AgRbSn2O3 (R-3m)

AgRbSn2O3 was modelled from CsRbSn2O3 (R-3m; itself a constructed crystal) by replacing Cs by Ag.

How was it computed?
Structure relaxed by HSE06 in the program VASP. Relaxed separately: r2SCAN (VASP) and the machine-learned potential MACE-MPA-0.

Computing times, on virtual CPUs of a shared Intel Xeon server
Method | k-points | One run
HSE06 (VASP) | 2×2×2 | not given
r2SCAN (VASP) | 5×5×5 | not given
rSCAN (GPAW) | 5×5×5 | 5.6 min on 2 CPUs
DD-PBE0 (VASP) | 3×3×3 | not given
MACE-MPA-0 | n/a | under 1 s on 1 CPU
One run is the wall time to compute the 7-atom cell from scratch, at fixed geometry with those k-points, plus any analysis of its bands, orbitals and charges, which differs between methods. One run of DD-PBE0 (VASP) leaves out the run for its permittivity. Semilocal runs correct the energies, forces and stresses of HSE06 (VASP) for a coarse k-mesh, and a single run's time leaves them out.

A machine-learned potential finds that this structure, once disturbed, distorts and gains at least 106 meV per atom. Optical values are for the mean permittivity over polarisations, from direct transitions, broadened by 0.1 eV or more, and lack excitons, local fields and phonons. They have a k-mesh of their own (10×10×10), which can leave them a few per cent off. For HSE06 they come from its own bands, often on a coarser mesh. The onset of absorption is not the band gap. In tests on known crystals, it was typically 23% too low in PBEsol and 8% too low in r2SCAN, but 9% too high with the hybrid HSE06. In tests on transparent crystals, the index at 589 nm was typically 11% too high in PBEsol and 6% too high in r2SCAN, and 3 or 4% off with the hybrid HSE06. The HSE06 k-mesh is coarse, which can put its gap about 0.1 eV off.

What does the calculation predict?
Band gap (eV): HSE06 gives 1.27, r2SCAN gives 0.90
Formation energy (eV/atom): HSE06 gives −0.993, r2SCAN gives −1.107, MACE-MPA-0 gives −1.094
Volume per atom (Å³): HSE06 gives 20.64, r2SCAN gives 20.36, MACE-MPA-0 gives 21.58
Onset of strong absorption (10 per μm), in eV: HSE06 gives 2.69, r2SCAN gives 2.21
Reflectance at 589 nm (%): HSE06 gives 19.5, r2SCAN gives 24.7

In HSE06 the gap is indirect; the valence edge is mainly O p, Sn p and Sn s. LDA in the program ABINIT disagrees on the band gap, giving 0.36 eV. Local-orbital PBEsol in the program SIESTA disagrees on the band gap, giving 0.52 eV.

What is known of its stability?
At 0 K, MACE-MPA-0 finds it unstable against strain.

Where are the atoms?
The crystal is trigonal (R-3m). Its primitive cell in POSCAR format:
AgRbSn2O3
1.0
1.7392 4.5968 -3.0123
-3.4783 4.5968 0
1.7392 4.5968 3.0123
O Rb Sn Ag
3 1 2 1
Direct
0 0 0.5
0.5 0 0
0 0.5 0
0.5 0.5 0.5
0.2442 0.2442 0.2442
0.7558 0.7558 0.7558
0 0 0